Relaxed point defects in Al2GeSe (I-42d)

Each is one defect in a periodic cell, named by the atoms that it adds and removes. Nearby atoms may have rearranged, and its site needn't be the most stable one. Unless it was free, the lattice is the bulk crystal's, which may come from another functional.

One Se vacancy (Al24Ge12Se11, charge +2), relaxed in r2SCAN:
47
Lattice="2.8616 -8.5848 -5.7883 2.8616 8.5848 -5.7883 8.5848 -2.8616 5.7883" pbc="T T T"
Ge 5.636 -2.868 -8.742
Al 7.361 -1.753 -7.535
Al 4.039 1.765 -7.528
Al 4.318 -4.238 -7.225
Se 5.735 -5.732 -5.791
Ge 8.593 2.824 -5.801
Ge 2.858 2.863 -5.753
Ge 8.519 -2.827 -5.741
Al 4.204 -7.189 -4.391
Al 12.96 -4.262 -4.411
Al 9.91 -1.377 -4.404
Al 4.215 4.325 -4.368
Al 7.223 -4.317 -4.322
Al 3.964 -1.684 -4.064
Al 7.484 1.676 -4.023
Se 5.764 -8.587 -2.953
Se 11.385 -2.853 -2.975
Ge 2.932 -5.728 -2.932
Ge 8.592 -5.716 -2.888
Ge 2.874 0.068 -2.876
Ge 8.578 5.707 -2.9
Se 5.714 -2.917 -2.814
Ge 8.604 -0.065 -2.842
Se 5.702 2.921 -2.838
Al 10.026 -10.118 -1.491
Al 1.437 -1.339 -1.466
Al 7.183 -7.077 -1.447
Al 4.262 -4.416 -1.377
Al 9.99 -4.363 -1.441
Al 7.143 -1.347 -1.398
Al 4.326 1.331 -1.406
Al 10.008 1.359 -1.422
Al 7.141 4.452 -1.4
Ge 11.457 -5.724 -0.052
Se 8.601 -8.598 -0.028
Se 2.868 -2.854 -0.011
Se 8.578 -2.875 0.015
Ge 5.76 0.02 0.017
Se 8.563 2.881 -0.008
Al 10.119 -7.161 1.424
Al 4.438 -1.433 1.42
Al 10.08 -1.448 1.434
Al 7.052 -4.317 1.462
Al 7.075 1.448 1.466
Se 8.599 -5.745 2.887
Se 8.601 0.002 2.884
Ge 8.589 -2.857 5.739

One Se vacancy (Al24Ge12Se11, charge -2), relaxed in r2SCAN:
47
Lattice="2.8616 -8.5848 -5.7883 2.8616 8.5848 -5.7883 8.5848 -2.8616 5.7883" pbc="T T T"
Ge 5.743 -2.884 -8.774
Al 6.664 -1.086 -7.294
Al 4.733 1.067 -7.296
Al 4.312 -4.085 -7.232
Ge 8.333 -2.589 -5.901
Ge 3.08 2.59 -5.883
Ge 2.877 -8.57 -5.789
Se 5.756 -5.637 -5.775
Se 5.72 5.673 -5.784
Ge 3.116 -2.564 -5.706
Ge 8.349 2.559 -5.68
Al 4.219 -7.08 -4.378
Al 12.938 -4.336 -4.404
Al 9.904 -1.396 -4.399
Al 4.19 4.171 -4.354
Al 7.288 -4.148 -4.3
Al 4.672 -0.943 -4.339
Al 6.825 0.911 -4.332
Se 5.711 -8.543 -2.97
Se 11.421 -2.885 -3.014
Ge 2.84 -5.701 -2.926
Ge 8.59 -5.666 -2.859
Ge 2.886 -0.033 -2.867
Ge 8.599 -0.038 -2.868
Se 11.444 2.838 -2.884
Ge 8.541 5.723 -2.886
Se 5.74 -2.874 -2.779
Se 5.697 2.834 -2.844
Al 10.027 -10.11 -1.468
Al 7.093 -7.035 -1.456
Al 6.986 4.505 -1.45
Al 4.305 -4.484 -1.418
Al 10.086 -4.356 -1.424
Al 7.21 -1.39 -1.384
Al 1.448 -1.348 -1.427
Al 10.124 1.188 -1.446
Al 4.251 1.364 -1.407
Se 8.539 2.854 -0.061
Se 8.658 -8.503 -0.042
Ge 5.73 0.005 -0.008
Se 8.523 -2.969 0.094
Al 10.27 -6.989 1.423
Al 4.37 -1.42 1.43
Al 6.872 -4.466 1.489
Al 10.158 -1.472 1.461
Al 7.034 1.455 1.458
Se 8.604 0.031 2.895

One Se vacancy (Al24Ge12Se11, charge +1, atomic moments summing to 0.3 μB), relaxed in r2SCAN:
47
Lattice="2.8616 -8.5848 -5.7883 2.8616 8.5848 -5.7883 8.5848 -2.8616 5.7883" pbc="T T T"
Ge 5.669 -2.853 -8.733
Al 4.302 -4.209 -7.252
Al 7.146 -1.546 -7.325
Al 4.255 1.543 -7.328
Se 5.733 -5.712 -5.8
Ge 8.522 -2.804 -5.767
Ge 2.894 2.83 -5.768
Al 4.216 -7.169 -4.382
Al 12.955 -4.278 -4.401
Al 9.916 -1.402 -4.365
Al 4.207 4.319 -4.358
Al 7.247 -4.293 -4.326
Al 4.106 -1.528 -4.238
Al 7.395 1.581 -4.144
Se 5.731 -8.586 -2.924
Ge 2.901 -5.742 -2.926
Ge 8.588 -5.725 -2.894
Se 5.72 -2.892 -2.854
Se 11.413 -2.862 -2.945
Ge 2.88 0.043 -2.881
Se 11.456 2.837 -2.9
Se 5.704 2.908 -2.862
Ge 8.58 5.716 -2.9
Ge 8.587 -0.054 -2.846
Al 10.028 -10.121 -1.476
Al 7.167 -7.082 -1.461
Al 10.002 -4.376 -1.456
Al 1.45 -1.35 -1.466
Al 4.273 -4.405 -1.432
Al 7.133 -1.353 -1.398
Al 4.308 1.347 -1.418
Al 10.026 1.327 -1.434
Al 7.124 4.452 -1.432
Se 8.599 -8.598 -0.019
Ge 5.723 -5.749 -0.029
Ge 11.451 -5.727 -0.039
Se 2.87 -2.865 -0.012
Se 8.575 -2.88 0.014
Ge 5.727 0.015 0.017
Se 8.565 2.874 -0.028
Al 10.119 -7.165 1.442
Al 4.402 -1.43 1.445
Al 10.099 -1.44 1.446
Al 7.066 1.445 1.448
Al 7.04 -4.321 1.465
Se 8.592 0.002 2.878
Ge 8.603 -2.861 5.747

One Se vacancy (Al24Ge12Se11, charge -1, atomic moments summing to 0.4 μB), loosely relaxed in r2SCAN:
47
Lattice="2.8616 -8.5848 -5.7883 2.8616 8.5848 -5.7883 8.5848 -2.8616 5.7883" pbc="T T T"
Ge 5.714 -2.839 -8.755
Al 4.31 -4.098 -7.227
Al 6.789 -1.179 -7.226
Al 4.603 1.2 -7.228
Ge 8.4 -2.655 -5.862
Se 5.761 -5.642 -5.781
Ge 2.996 2.676 -5.839
Se 5.729 5.673 -5.793
Ge 3.065 -2.632 -5.701
Ge 8.393 2.604 -5.704
Al 4.242 -7.108 -4.396
Al 12.943 -4.304 -4.422
Al 9.918 -1.395 -4.383
Al 4.606 -1.021 -4.396
Al 6.873 0.998 -4.391
Al 7.285 -4.178 -4.289
Al 4.186 4.227 -4.344
Se 11.436 -2.872 -2.977
Se 5.71 -8.552 -2.945
Ge 2.874 -5.74 -2.925
Ge 8.599 -5.678 -2.859
Ge 8.556 -0.054 -2.879
Ge 2.903 -0.012 -2.874
Se 5.688 2.841 -2.875
Se 11.445 2.823 -2.886
Ge 8.557 5.724 -2.897
Se 5.731 -2.871 -2.807
Al 10.039 -10.11 -1.48
Al 7.115 -7.042 -1.456
Al 1.468 -1.376 -1.454
Al 10.054 1.23 -1.459
Al 7.022 4.481 -1.472
Al 4.308 -4.475 -1.427
Al 10.073 -4.367 -1.418
Al 7.182 -1.398 -1.378
Al 4.268 1.372 -1.407
Se 8.537 2.868 -0.055
Se 8.656 -8.529 -0.033
Ge 0.041 0.012 -0.037
Ge 5.725 0.011 0.001
Se 8.529 -2.957 0.085
Al 10.229 -7.055 1.438
Al 4.372 -1.423 1.436
Al 6.904 -4.449 1.488
Al 10.132 -1.469 1.468
Al 7.04 1.454 1.459
Se 8.611 0.037 2.892

One Ge vacancy (Al24Ge11Se12, charge -4), loosely relaxed in r2SCAN:
47
Lattice="2.8616 -8.5848 -5.7883 2.8616 8.5848 -5.7883 8.5848 -2.8616 5.7883" pbc="T T T"
Ge 5.747 -2.704 -8.816
Se 8.65 -0.023 -8.623
Al 4.295 -4.081 -7.393
Al 7.233 -1.543 -7.272
Al 4.248 1.543 -7.302
Se 5.674 -5.631 -5.893
Ge 8.596 -2.897 -5.764
Se 11.447 -0.098 -5.756
Se 5.691 -0.022 -5.788
Ge 2.892 2.914 -5.812
Al 3.618 -7.433 -4.878
Al 13.65 -3.969 -4.855
Al 7.222 -4.349 -4.372
Al 7.233 1.424 -4.352
Al 4.245 4.376 -4.376
Al 4.08 -1.428 -4.307
Al 9.912 -1.446 -4.294
Ge 2.886 -5.84 -3.031
Se 11.431 2.808 -2.962
Ge 8.575 -5.753 -2.879
Se 5.679 -2.873 -2.903
Ge 8.527 -0.028 -2.885
Se 5.716 2.862 -2.898
Se 11.375 -2.841 -2.837
Ge 2.753 -0.005 -2.803
Al 4.228 -4.462 -1.489
Al 10.006 1.35 -1.505
Al 7.192 -7.172 -1.407
Al 9.974 -4.325 -1.445
Al 7.099 -1.321 -1.404
Al 4.229 1.368 -1.429
Al 7.213 4.371 -1.434
Al 10.374 -10.736 -0.959
Al 1.185 -0.724 -0.944
Ge 5.718 -5.755 -0.049
Ge 11.397 -5.743 -0.03
Se 2.974 -2.849 0.045
Ge 5.674 0.029 0.047
Se 8.638 2.869 -0.05
Se 8.544 -2.839 0.055
Al 10.039 -7.215 1.438
Al 7.127 1.481 1.403
Al 7.017 -4.384 1.504
Al 10.138 -1.327 1.493
Al 4.473 -1.456 1.603
Se 8.594 0.089 2.823
Ge 5.883 -2.868 3.029

One Ge vacancy (Al24Ge11Se12, charge +2), relaxed in r2SCAN:
47
Lattice="2.8616 -8.5848 -5.7883 2.8616 8.5848 -5.7883 8.5848 -2.8616 5.7883" pbc="T T T"
Ge 5.807 -2.84 -8.727
Ge 5.657 2.787 -8.718
Al 4.266 -4.105 -7.265
Al 7.144 -1.488 -7.22
Al 4.261 1.471 -7.22
Se 5.664 -5.718 -5.838
Ge 8.555 -2.871 -5.816
Se 11.44 -0.001 -5.768
Ge 2.866 2.844 -5.78
Ge 8.595 2.836 -5.772
Se 5.677 -0.018 -5.75
Al 4.157 -7.182 -4.43
Al 7.206 -4.277 -4.352
Al 13.017 -4.317 -4.387
Al 9.895 -1.459 -4.355
Al 4.243 4.254 -4.359
Al 4.122 -1.444 -4.257
Al 7.25 1.391 -4.346
Se 5.69 -8.602 -2.979
Se 11.488 -2.883 -2.982
Ge 8.571 -5.691 -2.93
Se 5.704 -2.865 -2.887
Ge 8.599 -0.021 -2.906
Se 5.745 2.845 -2.905
Ge 8.628 5.664 -2.877
Ge 2.803 0.059 -2.804
Se 11.474 2.897 -2.788
Al 9.941 -10.022 -1.482
Al 7.142 -7.039 -1.512
Al 4.328 -4.459 -1.513
Al 9.998 -4.389 -1.467
Al 10.029 1.299 -1.456
Al 7.176 -1.338 -1.446
Al 4.315 1.367 -1.428
Al 7.134 4.378 -1.448
Al 1.433 -1.291 -1.31
Ge 11.424 -5.68 0.004
Se 2.897 -2.871 0.023
Se 8.6 -2.858 0.001
Ge 5.771 0.03 -0.017
Se 8.636 2.89 -0.049
Al 7.114 -4.317 1.439
Al 7.063 1.471 1.449
Al 10.12 -7.123 1.455
Al 4.473 -1.401 1.452
Al 10.1 -1.419 1.46
Se 8.597 0.019 2.937

One Ge vacancy (Al24Ge11Se12, charge -2), loosely relaxed in r2SCAN:
47
Lattice="2.8616 -8.5848 -5.7883 2.8616 8.5848 -5.7883 8.5848 -2.8616 5.7883" pbc="T T T"
Ge 5.792 -2.873 -8.744
Al 4.31 -4.099 -7.257
Al 4.312 1.477 -7.281
Al 7.167 -1.535 -7.231
Se 5.768 -5.598 -5.8
Ge 8.625 -2.872 -5.812
Ge 2.887 2.823 -5.814
Ge 8.591 2.784 -5.814
Se 5.746 5.667 -5.775
Se 5.631 -0.069 -5.707
Al 13.395 -4.37 -4.746
Al 4.271 -7.221 -4.466
Al 10.008 -1.497 -4.364
Al 7.275 1.331 -4.365
Al 4.293 4.247 -4.374
Al 7.249 -4.223 -4.329
Al 3.925 -1.419 -4.09
Ge 2.895 -5.806 -2.974
Se 11.599 -2.936 -3.038
Se 11.425 2.761 -2.962
Se 5.789 -8.612 -2.879
Ge 8.584 -5.686 -2.913
Se 5.66 -2.855 -2.855
Ge 8.613 -0.111 -2.922
Se 5.756 2.776 -2.906
Ge 2.474 0 -2.568
Al 7.204 -7.102 -1.461
Al 10.064 -4.362 -1.5
Al 10.055 1.274 -1.541
Al 7.188 4.371 -1.492
Al 4.244 -4.459 -1.423
Al 7.145 -1.345 -1.429
Al 4.21 1.33 -1.445
Al 0.674 -0.118 -0.597
Se 8.658 -8.669 -0.061
Se 8.634 2.835 -0.094
Ge 11.424 -5.699 0.029
Se 8.587 -2.876 -0.013
Ge 5.694 0.014 -0.013
Al 10.071 -7.196 1.437
Al 4.401 -1.518 1.409
Al 7.046 1.505 1.37
Al 7.068 -4.408 1.455
Al 10.119 -1.4 1.484
Se 8.58 0.144 2.805
Ge 5.777 -2.888 2.865
Al 7.347 -1.587 4.239

One Ge vacancy (Al24Ge11Se12, charge -3, atomic moments summing to 0.3 μB), loosely relaxed in r2SCAN:
47
Lattice="2.8616 -8.5848 -5.7883 2.8616 8.5848 -5.7883 8.5848 -2.8616 5.7883" pbc="T T T"
Ge 5.732 -2.647 -8.854
Al 4.278 -4.026 -7.404
Al 7.202 -1.519 -7.271
Al 4.253 1.515 -7.3
Se 5.653 -5.619 -5.91
Ge 8.577 -2.889 -5.788
Se 11.433 -0.106 -5.759
Se 5.661 -0.027 -5.762
Ge 2.901 2.89 -5.801
Al 13.529 -4.062 -4.99
Al 3.796 -7.401 -4.903
Al 7.202 -4.328 -4.38
Al 7.22 1.418 -4.357
Al 4.234 4.382 -4.376
Al 9.888 -1.466 -4.289
Al 4.048 -1.432 -4.274
Ge 2.9 -5.889 -3.05
Se 5.779 -8.61 -2.871
Ge 8.562 -5.721 -2.888
Se 5.676 -2.872 -2.898
Se 11.384 -2.854 -2.863
Ge 8.524 -0.022 -2.889
Se 11.454 2.781 -2.933
Se 5.714 2.874 -2.903
Ge 2.702 -0.004 -2.764
Al 4.262 -4.493 -1.511
Al 10.015 1.318 -1.495
Al 7.182 -7.149 -1.433
Al 9.967 -4.318 -1.446
Al 7.098 -1.314 -1.408
Al 4.226 1.374 -1.433
Al 7.211 4.38 -1.432
Al 10.286 -10.593 -0.884
Al 1.275 -0.905 -0.868
Ge 5.734 -5.755 -0.019
Ge 11.387 -5.725 -0.026
Se 8.544 -2.829 0.039
Ge 5.697 0.061 0.035
Se 8.652 2.868 -0.041
Se 2.989 -2.846 0.05
Al 10.064 -7.228 1.428
Al 7.123 1.487 1.439
Al 7.058 -4.377 1.513
Al 10.12 -1.341 1.497
Al 4.522 -1.439 1.591
Se 8.597 0.078 2.872
Ge 5.919 -2.86 3.049

One Ge vacancy (Al24Ge11Se12, charge +1, atomic moments summing to 0.4 μB), relaxed in r2SCAN:
47
Lattice="2.8616 -8.5848 -5.7883 2.8616 8.5848 -5.7883 8.5848 -2.8616 5.7883" pbc="T T T"
Ge 5.734 2.722 -8.804
Ge 5.803 -2.865 -8.729
Al 4.303 1.464 -7.27
Al 4.306 -4.078 -7.215
Al 7.142 -1.515 -7.209
Se 5.727 -5.665 -5.817
Ge 8.579 -2.878 -5.812
Se 11.418 0.029 -5.782
Ge 2.888 2.819 -5.801
Ge 8.547 2.875 -5.771
Se 5.655 -0.041 -5.723
Se 5.693 5.764 -5.75
Al 13.251 -4.376 -4.636
Al 4.282 -7.31 -4.497
Al 7.272 1.351 -4.357
Al 7.222 -4.249 -4.334
Al 9.946 -1.519 -4.341
Al 4.257 4.233 -4.348
Al 4.029 -1.419 -4.163
Se 11.603 -2.937 -3.073
Se 5.766 -8.621 -2.886
Ge 8.585 -5.677 -2.919
Se 5.684 -2.852 -2.871
Ge 8.614 -0.077 -2.914
Se 5.754 2.798 -2.904
Ge 8.63 5.6 -2.915
Se 11.483 2.855 -2.829
Ge 2.621 -0.002 -2.645
Al 9.686 -9.76 -1.777
Al 7.123 -6.996 -1.488
Al 4.267 -4.447 -1.522
Al 10.063 -4.367 -1.505
Al 10.06 1.276 -1.515
Al 7.166 -1.344 -1.431
Al 4.265 1.349 -1.433
Al 7.132 4.345 -1.442
Al 1.188 -0.931 -0.742
Se 8.639 2.845 -0.085
Ge 11.423 -5.672 0.027
Se 8.615 -2.867 -0.008
Ge 5.738 0.02 -0.009
Al 7.175 -4.379 1.432
Al 4.446 -1.449 1.443
Al 7.051 1.513 1.393
Al 10.12 -7.122 1.488
Al 10.129 -1.442 1.477
Se 8.598 0.094 2.893

One Ge vacancy (Al24Ge11Se12, charge -1, atomic moments summing to 0.4 μB), loosely relaxed in r2SCAN:
47
Lattice="2.8616 -8.5848 -5.7883 2.8616 8.5848 -5.7883 8.5848 -2.8616 5.7883" pbc="T T T"
Ge 5.794 -2.82 -8.788
Al 4.297 -4.071 -7.283
Al 4.322 1.482 -7.278
Al 7.152 -1.515 -7.224
Se 5.764 -5.582 -5.822
Ge 8.607 -2.875 -5.824
Ge 2.885 2.828 -5.822
Ge 8.588 2.786 -5.814
Se 5.622 -0.062 -5.703
Al 13.228 -4.304 -4.713
Al 4.347 -7.233 -4.437
Al 9.979 -1.485 -4.381
Al 7.264 1.34 -4.367
Al 4.282 4.27 -4.403
Al 7.245 -4.22 -4.33
Al 3.935 -1.436 -4.103
Se 11.58 -2.922 -3.052
Ge 2.916 -5.821 -2.979
Se 5.817 -8.625 -2.857
Ge 8.581 -5.68 -2.911
Se 5.666 -2.853 -2.857
Ge 8.604 -0.098 -2.926
Se 5.73 2.791 -2.924
Se 11.457 2.774 -2.942
Ge 8.623 5.64 -2.937
Ge 2.508 0.019 -2.593
Al 10.064 1.275 -1.555
Al 7.217 -7.098 -1.456
Al 10.049 -4.36 -1.492
Al 7.153 4.347 -1.493
Al 4.253 -4.445 -1.435
Al 7.15 -1.343 -1.43
Al 4.221 1.353 -1.434
Al 0.825 -0.218 -0.578
Se 8.619 2.826 -0.099
Se 8.675 -8.689 -0.049
Ge 11.418 -5.696 0.019
Se 2.871 -2.865 0.006
Se 8.588 -2.872 -0.006
Ge 5.707 0.023 -0.015
Al 10.095 -7.201 1.444
Al 7.098 -4.43 1.446
Al 4.424 -1.501 1.414
Al 7.046 1.484 1.408
Al 10.115 -1.397 1.475
Se 8.578 0.079 2.869
Al 7.27 -1.674 4.27

One Al vacancy (Al23Ge12Se12, charge -3), loosely relaxed in r2SCAN:
47
Lattice="2.8616 -8.5848 -5.7883 2.8616 8.5848 -5.7883 8.5848 -2.8616 5.7883" pbc="T T T"
Ge 5.704 -2.804 -8.712
Se 8.582 -0.022 -8.654
Al 7.216 -1.519 -7.268
Al 4.361 1.661 -7.34
Al 4.353 -4.186 -7.227
Se 5.723 -5.691 -5.838
Ge 8.584 -2.872 -5.766
Se 5.71 -0.001 -5.795
Se 11.455 -0.005 -5.778
Ge 3.074 -8.213 -5.47
Al 13.092 -4.166 -4.451
Al 7.224 -4.353 -4.403
Al 7.256 1.422 -4.374
Al 4.185 4.351 -4.369
Al 4.164 -1.438 -4.336
Al 9.936 -1.431 -4.347
Ge 3.054 -6.041 -3.203
Ge 8.548 -5.758 -2.885
Se 5.692 -2.902 -2.919
Se 11.425 -2.862 -2.882
Ge 8.565 -0.02 -2.893
Se 5.72 2.866 -2.925
Se 11.422 2.866 -2.908
Ge 2.827 -0.03 -2.842
Al 4.104 -4.54 -1.573
Al 7.107 -7.155 -1.461
Al 10.006 -4.415 -1.458
Al 7.098 -1.35 -1.456
Al 10.011 1.341 -1.465
Al 4.232 1.4 -1.417
Al 7.157 4.393 -1.445
Al 10.081 -10.248 -1.325
Al 1.291 -1.179 -1.261
Ge 5.678 -5.719 -0.075
Ge 11.425 -5.76 0.009
Se 8.571 -2.867 -0.002
Se 2.87 -2.827 0.014
Ge 5.674 -0.004 0.001
Ge 11.454 -0.001 -0.019
Se 8.588 2.858 -0.003
Al 7.015 -4.343 1.43
Al 7.047 1.412 1.449
Al 10.131 -1.42 1.475
Al 10.191 -7.234 1.569
Al 4.366 -1.405 1.552
Ge 5.765 -2.877 2.912
Se 8.577 0.001 2.9

One Al vacancy (Al23Ge12Se12, charge -2, atomic moments summing to 0.5 μB), loosely relaxed in r2SCAN:
47
Lattice="2.8616 -8.5848 -5.7883 2.8616 8.5848 -5.7883 8.5848 -2.8616 5.7883" pbc="T T T"
Ge 5.756 2.52 -8.975
Ge 5.712 -2.816 -8.713
Se 8.574 -0.037 -8.679
Al 7.228 -1.536 -7.279
Al 4.302 1.519 -7.29
Al 4.363 -4.196 -7.228
Se 5.717 -5.705 -5.834
Ge 8.587 -2.883 -5.774
Se 5.711 -0.034 -5.788
Se 11.414 0.007 -5.789
Ge 2.883 2.865 -5.809
Ge 2.975 -8.168 -5.426
Al 7.23 -4.365 -4.417
Al 13.04 -4.167 -4.371
Al 7.244 1.425 -4.371
Al 4.199 4.348 -4.374
Al 4.149 -1.45 -4.323
Al 9.901 -1.43 -4.343
Ge 8.542 -5.766 -2.896
Se 5.7 -2.91 -2.93
Se 11.381 -2.887 -2.868
Ge 8.565 0.001 -2.888
Se 5.735 2.888 -2.926
Ge 2.853 0.007 -2.842
Al 4.213 -4.588 -1.638
Al 7.092 -7.162 -1.497
Al 10.032 1.352 -1.467
Al 9.973 -4.436 -1.444
Al 7.112 -1.345 -1.449
Al 4.265 1.422 -1.42
Al 7.181 4.404 -1.445
Al 10.057 -10.156 -1.35
Al 1.4 -1.096 -1.188
Ge 5.702 -5.739 -0.064
Ge 11.433 -5.759 -0.005
Se 2.88 -2.852 -0.023
Se 8.575 -2.867 0.002
Ge 5.687 0.004 -0.003
Se 8.616 2.877 0.001
Al 7.048 -4.343 1.44
Al 7.057 1.424 1.443
Al 10.133 -7.218 1.481
Al 4.385 -1.412 1.532
Al 10.134 -1.415 1.468
Se 8.613 -5.684 2.937
Ge 5.792 -2.874 2.906
Se 8.587 0.014 2.894

One interstitial Se atom (Al24Ge12Se13, charge -2), loosely relaxed in r2SCAN:
49
Lattice="2.8616 -8.5848 -5.7883 2.8616 8.5848 -5.7883 8.5848 -2.8616 5.7883" pbc="T T T"
Ge 5.716 -2.941 -8.751
Se 8.593 -0.047 -8.718
Al 4.543 1.475 -7.518
Al 7.135 -1.572 -7.282
Al 4.427 -4.066 -7.022
Ge 3.196 2.7 -6.033
Ge 8.526 -2.876 -5.794
Se 5.842 0.05 -5.842
Ge 2.875 8.422 -5.816
Se 5.83 -5.715 -5.736
Ge 3.066 -2.539 -5.673
Se 11.194 -0.129 -5.703
Al 4.257 -7.246 -4.481
Al 12.924 -4.377 -4.391
Al 4.199 4.22 -4.444
Al 7.278 -4.303 -4.27
Al 9.775 -1.466 -4.254
Al 7.332 1.464 -4.333
Al 4.27 -1.144 -4.205
Ge 2.988 -5.696 -3.171
Se 11.47 -2.88 -2.978
Ge 8.633 -5.77 -2.868
Se 5.724 -2.818 -2.9
Se 5.749 2.899 -2.936
Ge 8.543 0.004 -2.798
Ge 2.742 0.141 -2.83
Al 1.341 -1.449 -1.604
Al 7.136 4.561 -1.564
Se 10.951 -8.089 -1.469
Al 7.141 -7.105 -1.453
Al 4.284 -4.42 -1.54
Al 10.117 -4.43 -1.474
Al 4.268 1.424 -1.513
Al 7.11 -1.342 -1.407
Al 9.93 -10.216 -1.293
Al 9.826 1.079 -1.017
Se 8.453 3.074 -0.168
Ge 5.733 -5.694 -0.051
Se 8.591 -2.957 -0.117
Se 2.853 -2.895 -0.096
Ge 5.604 0.021 -0.097
Al 10.313 -7.29 0.937
Al 10.293 -1.587 1.089
Se 9.109 0.445 1.331
Al 6.975 1.471 1.282
Al 4.372 -1.425 1.356
Al 7.127 -4.366 1.463
Se 8.605 -5.823 2.771
Ge 5.783 -2.796 2.774

One interstitial Se atom (Al24Ge12Se13, charge -1, atomic moments summing to 0.5 μB), relaxed in r2SCAN:
49
Lattice="2.8616 -8.5848 -5.7883 2.8616 8.5848 -5.7883 8.5848 -2.8616 5.7883" pbc="T T T"
Ge 5.669 -2.951 -8.724
Se 8.57 0.004 -8.689
Al 4.477 1.333 -7.473
Al 7.121 -1.574 -7.306
Al 4.284 -4.159 -7.106
Ge 3.232 2.849 -6.102
Se 5.765 -5.702 -5.769
Ge 8.538 -2.85 -5.827
Se 5.775 -0.031 -5.82
Ge 2.88 8.526 -5.77
Ge 2.915 -2.735 -5.692
Se 11.311 -0.034 -5.667
Al 4.231 -7.17 -4.402
Al 12.952 -4.354 -4.398
Al 4.226 4.272 -4.394
Al 7.247 -4.26 -4.324
Al 9.817 -1.437 -4.317
Al 7.293 1.432 -4.347
Al 4.222 -1.342 -4.249
Ge 8.576 -5.755 -2.971
Ge 2.919 -5.691 -3.01
Se 11.429 -2.919 -2.965
Se 5.717 -2.848 -2.876
Ge 8.544 -0.021 -2.853
Se 5.748 2.891 -2.932
Se 11.426 2.854 -2.914
Ge 2.878 0.085 -2.85
Se 10.936 -8.202 -2.083
Al 10.026 -4.501 -1.495
Al 4.279 -4.394 -1.453
Al 1.389 -1.329 -1.521
Al 4.324 1.418 -1.455
Al 7.142 4.512 -1.53
Al 7.171 -7.059 -1.448
Al 7.14 -1.336 -1.39
Al 9.94 -10.164 -1.301
Al 9.914 1.234 -1.294
Se 8.603 -2.996 -0.111
Se 8.5 3.058 -0.137
Ge 5.73 -5.708 -0.016
Se 2.871 -2.823 -0.04
Ge 5.687 0.039 -0.01
Al 10.413 -1.702 1.044
Se 9.351 0.356 0.995
Al 10.091 -7.123 1.396
Al 4.387 -1.38 1.42
Al 7.073 -4.304 1.462
Al 7.126 1.347 1.48
Ge 5.751 -2.791 2.836

One interstitial Ge atom (Al24Ge13Se12, charge +2), relaxed in r2SCAN:
49
Lattice="2.8616 -8.5848 -5.7883 2.8616 8.5848 -5.7883 8.5848 -2.8616 5.7883" pbc="T T T"
Ge 5.728 2.832 -8.676
Ge 5.739 -2.827 -8.63
Al 4.336 -4.174 -7.193
Al 7.177 -1.491 -7.207
Al 4.308 1.502 -7.245
Ge 2.897 -8.586 -5.763
Se 5.737 -5.736 -5.78
Se 5.734 0.027 -5.753
Se 11.459 -0.006 -5.752
Ge 8.611 2.833 -5.752
Ge 2.908 2.92 -5.806
Ge 8.583 -2.812 -5.737
Al 7.259 -4.316 -4.368
Al 4.184 -1.423 -4.381
Al 4.223 -7.171 -4.309
Al 13.02 -4.275 -4.303
Al 9.977 -1.449 -4.289
Al 7.201 1.493 -4.284
Al 4.2 4.37 -4.298
Se 5.63 -2.959 -2.966
Se 5.756 -8.59 -2.878
Ge 8.532 -5.71 -2.863
Se 11.453 -2.877 -2.863
Ge 2.952 -0.006 -2.867
Ge 8.587 0.021 -2.86
Se 5.722 2.921 -2.856
Al 6.961 -1.49 -1.595
Al 10.215 1.53 -1.584
Al 10.024 -4.42 -1.463
Al 4.317 1.397 -1.451
Al 10.038 -10.121 -1.389
Al 7.158 -7.09 -1.411
Al 4.255 -4.459 -1.387
Al 1.5 -1.29 -1.403
Al 7.158 4.47 -1.419
Ge 8.598 0.007 -0.198
Ge 11.447 -5.723 -0.013
Se 2.89 -2.86 0.026
Se 8.587 -2.876 -0.032
Ge 5.708 -0.022 -0.009
Se 8.611 2.907 -0.011
Al 10.176 -7.181 1.426
Al 7.049 -4.265 1.443
Al 4.406 -1.458 1.5
Al 10.204 -1.406 1.553
Al 7.018 1.43 1.551
Se 8.704 -5.632 2.806
Ge 5.771 -2.85 2.926
Se 8.616 0.008 2.993

One interstitial Ge atom (Al24Ge13Se12, charge +4), loosely relaxed in r2SCAN:
49
Lattice="2.8616 -8.5848 -5.7883 2.8616 8.5848 -5.7883 8.5848 -2.8616 5.7883" pbc="T T T"
Ge 5.825 -2.727 -8.942
Se 8.782 -0.183 -8.375
Al 4.199 -4.037 -7.561
Al 4.302 1.391 -7.316
Al 7.094 -1.618 -7.173
Se 5.567 -5.617 -6.11
Ge 8.518 -3.049 -5.8
Se 5.657 -0.068 -5.841
Se 11.551 -0.233 -5.552
Ge 2.987 8.013 -5.475
Ge 3.499 -6.876 -5.21
Al 3.987 -1.4 -4.472
Al 4.192 4.218 -4.484
Al 7.001 -4.351 -4.406
Al 7.141 1.414 -4.433
Al 12.564 -4.423 -4.284
Al 9.722 -1.542 -4.313
Ge 3.002 -5.858 -2.974
Se 5.604 -2.792 -3.023
Ge 2.698 0.024 -2.984
Ge 8.489 0.034 -2.975
Se 5.683 2.861 -2.983
Ge 8.372 -5.894 -2.873
Se 11.274 -2.927 -2.881
Al 5.591 -6.337 -2.762
Ge 8.745 5.652 -2.793
Al 4.184 1.334 -1.59
Al 10.012 1.26 -1.553
Al 9.739 -4.368 -1.462
Al 4.356 -4.25 -1.481
Al 1.511 -1.491 -1.515
Al 7.027 -1.246 -1.532
Al 7.141 4.324 -1.497
Al 10.201 -10.046 -1.396
Al 7.393 -7.349 -1.123
Ge 11.324 -5.735 -0.212
Ge 11.467 -0.061 -0.151
Ge 5.733 -5.795 -0.09
Se 8.436 -2.806 -0.096
Ge 5.528 -0.008 -0.097
Se 8.487 2.749 -0.069
Se 2.948 -2.936 -0.008
Al 10.032 -1.418 1.296
Al 6.884 1.377 1.314
Al 10.216 -7.148 1.413
Al 7.101 -4.325 1.394
Al 4.525 -1.469 1.529
Se 8.521 0.064 2.705
Se 8.622 -5.811 2.821
